Relaxed point defects in Zr2TiN (Immm)

Each is one defect in a periodic cell, named by the atoms that it adds and removes. Nearby atoms may have rearranged, and its site needn't be the most stable one. Unless it was free, the lattice is the bulk crystal's, which may come from another functional.

Cr in place of one Zr atom (CrN15Ti15Zr29, net moment 1.7 μB), relaxed in PBEsol:
60
Lattice="0 0 -9.8635 -8.209 -6.0956 4.9317 -8.209 6.0956 -4.9317" pbc="T T T"
Zr -11.489 2.033 -11.373
Zr -8.205 1.995 -11.38
Zr -4.92 2.033 -11.373
Ti -13.121 0.002 -9.855
Ti -3.289 0.002 -9.855
N -9.847 2.036 -9.861
N -6.563 2.036 -9.861
Ti -9.79 4.072 -9.931
Ti -6.62 4.072 -9.931
Ti -9.852 0.002 -9.846
Ti -6.558 0.002 -9.846
N -13.14 2.035 -9.847
N -3.27 2.035 -9.847
Zr -11.485 2.056 -8.353
Zr -8.205 2.055 -8.351
Zr -4.924 2.056 -8.353
Zr -9.842 -4.076 -6.424
Zr -6.567 -4.076 -6.424
Zr -13.159 0.003 -6.45
Zr -9.854 0.003 -6.44
Zr -6.556 0.003 -6.441
Zr -3.251 0.003 -6.45
Zr -9.843 4.08 -6.423
Zr -6.567 4.08 -6.423
N -14.833 0.002 -4.996
N -1.576 0.002 -4.996
Ti -8.205 -6.093 -4.916
N -8.205 -4.07 -4.899
Ti -11.489 -2.029 -4.934
Ti -8.205 -2.036 -4.918
Ti -4.921 -2.028 -4.934
N -11.506 0.002 -4.939
N -8.205 0.002 -4.939
N -4.904 0.002 -4.939
Ti -11.488 2.033 -4.932
Ti -8.205 2.041 -4.916
Ti -4.921 2.033 -4.933
N -8.205 4.075 -4.899
Zr -9.837 -4.108 -3.382
Zr -6.573 -4.108 -3.382
Zr -16.414 0.001 -3.44
Zr -13.17 0.002 -3.45
Zr -9.855 0.002 -3.426
Zr -6.554 0.002 -3.426
Zr -3.239 0.002 -3.45
Zr -9.837 4.114 -3.382
Zr -6.573 4.113 -3.382
Zr -11.49 -2.029 -1.509
Zr -8.205 -1.991 -1.516
Zr -4.92 -2.029 -1.509
Cr -8.205 -6.091 -1.368
Ti -9.79 -4.067 -0.066
Ti -6.62 -4.068 -0.066
N -13.14 -2.03 0.017
N -9.847 -2.031 0.002
N -6.563 -2.031 0.002
N -3.27 -2.03 0.017
Zr -11.485 -2.051 1.511
Zr -4.925 -2.051 1.511
Zr -8.205 -2.05 1.513

Cr in place of one Ti atom (CrN15Ti14Zr30, net moment 1.5 μB), relaxed in PBEsol:
60
Lattice="0 0 -9.8635 -8.209 -6.0956 4.9317 -8.209 6.0956 -4.9317" pbc="T T T"
Zr -11.487 2.044 -11.371
Zr -4.923 2.044 -11.371
Zr -8.205 2.057 -11.377
Ti -13.094 0.002 -9.863
Ti -9.833 0.003 -9.862
Ti -6.577 0.002 -9.862
Ti -3.315 0.002 -9.863
N -13.135 2.032 -9.862
N -9.842 2.037 -9.862
N -6.567 2.037 -9.862
N -3.275 2.032 -9.862
Ti -9.852 4.071 -9.862
Ti -6.558 4.071 -9.862
Zr -11.487 2.044 -8.353
Zr -4.923 2.044 -8.353
Zr -8.205 2.057 -8.347
Zr -9.839 -4.123 -6.437
Zr -6.57 -4.123 -6.437
Zr -13.115 0.003 -6.434
Zr -9.833 0.003 -6.441
Zr -6.576 0.003 -6.441
Zr -3.295 0.003 -6.434
Zr -9.839 4.128 -6.437
Zr -6.57 4.127 -6.438
Cr -8.204 -6.093 -4.929
N -8.205 -4.121 -4.93
Ti -8.205 -2.067 -4.93
Ti -11.469 -2.035 -4.93
Ti -4.94 -2.035 -4.93
N -14.764 0.002 -4.93
N -11.47 0.002 -4.931
N -8.205 0.003 -4.93
N -4.94 0.002 -4.931
N -1.646 0.002 -4.93
Ti -11.469 2.039 -4.93
Ti -4.94 2.039 -4.93
Ti -8.204 2.072 -4.93
N -8.205 4.127 -4.931
Zr -9.839 -4.123 -3.423
Zr -6.57 -4.124 -3.423
Zr -13.114 0.003 -3.426
Zr -9.834 0.002 -3.419
Zr -6.576 0.002 -3.419
Zr -3.295 0.003 -3.426
Zr -9.839 4.128 -3.423
Zr -6.57 4.128 -3.423
Zr -8.205 -6.094 -1.502
Zr -8.205 -2.052 -1.513
Zr -11.486 -2.04 -1.508
Zr -4.923 -2.04 -1.508
Ti -9.852 -4.067 0.002
Ti -6.559 -4.067 0.002
N -13.134 -2.027 0.001
N -9.843 -2.032 0.001
N -6.567 -2.033 0.001
N -3.275 -2.027 0.001
Zr -8.205 -6.093 1.505
Zr -8.205 -2.051 1.516
Zr -11.486 -2.039 1.511
Zr -4.924 -2.039 1.511

Cr in place of one N atom (CrN14Ti15Zr30), relaxed in PBEsol:
60
Lattice="0 0 -9.8635 -8.209 -6.0956 4.9317 -8.209 6.0956 -4.9317" pbc="T T T"
Zr -11.488 2.048 -11.358
Zr -8.209 2.011 -11.38
Zr -4.917 2.011 -11.379
Ti -9.862 0.002 -9.856
Ti -6.563 0.002 -9.86
Ti -3.264 0.002 -9.856
N -13.153 2.034 -9.88
N -9.844 2.027 -9.858
N -6.563 1.989 -9.867
N -3.282 2.027 -9.858
Ti -6.562 3.991 -9.859
Ti -9.906 4.056 -9.887
Ti -13.118 0.002 -9.819
Ti -0.008 0.002 -9.819
Zr -8.21 2.036 -8.354
Zr -4.916 2.036 -8.354
Zr -11.503 2.051 -8.351
Zr -9.787 0.003 -6.489
Zr -6.563 0.003 -6.477
Zr -3.339 0.003 -6.488
Zr -6.563 4.236 -6.546
Zr -9.847 -4.047 -6.427
Zr -13.058 0.002 -6.432
Zr -0.069 0.002 -6.432
Zr -9.846 4.052 -6.426
Ti -11.429 -2.039 -4.955
Ti -8.16 -2.043 -4.983
Ti -4.966 -2.043 -4.983
N -11.374 0.003 -4.997
N -8.177 0.002 -4.965
N -4.949 0.002 -4.965
N -1.752 0.003 -4.996
Ti -11.428 2.044 -4.955
Ti -8.16 2.047 -4.981
Ti -4.966 2.047 -4.981
N -8.182 -4.061 -4.948
N -8.181 4.066 -4.948
Cr -14.773 0.001 -4.346
Zr -6.563 -4.062 -3.433
Zr -9.832 -4.045 -3.42
Zr -9.766 0.002 -3.441
Zr -6.563 0.002 -3.447
Zr -3.36 0.002 -3.441
Zr -9.832 4.05 -3.419
Zr -6.563 4.068 -3.432
Zr -12.74 0.002 -3.279
Zr -0.386 0.002 -3.278
Zr -11.489 -2.044 -1.495
Zr -8.209 -2.006 -1.516
Zr -4.917 -2.006 -1.516
Ti -9.906 -4.051 -0.023
Ti -6.563 -3.985 0.005
N -13.154 -2.03 -0.016
N -9.844 -2.022 0.006
N -6.563 -1.984 -0.004
N -3.282 -2.022 0.006
Zr -11.503 -2.046 1.513
Zr -8.21 -2.031 1.51
Zr -4.916 -2.031 1.51
Zr -6.563 -4.233 3.317
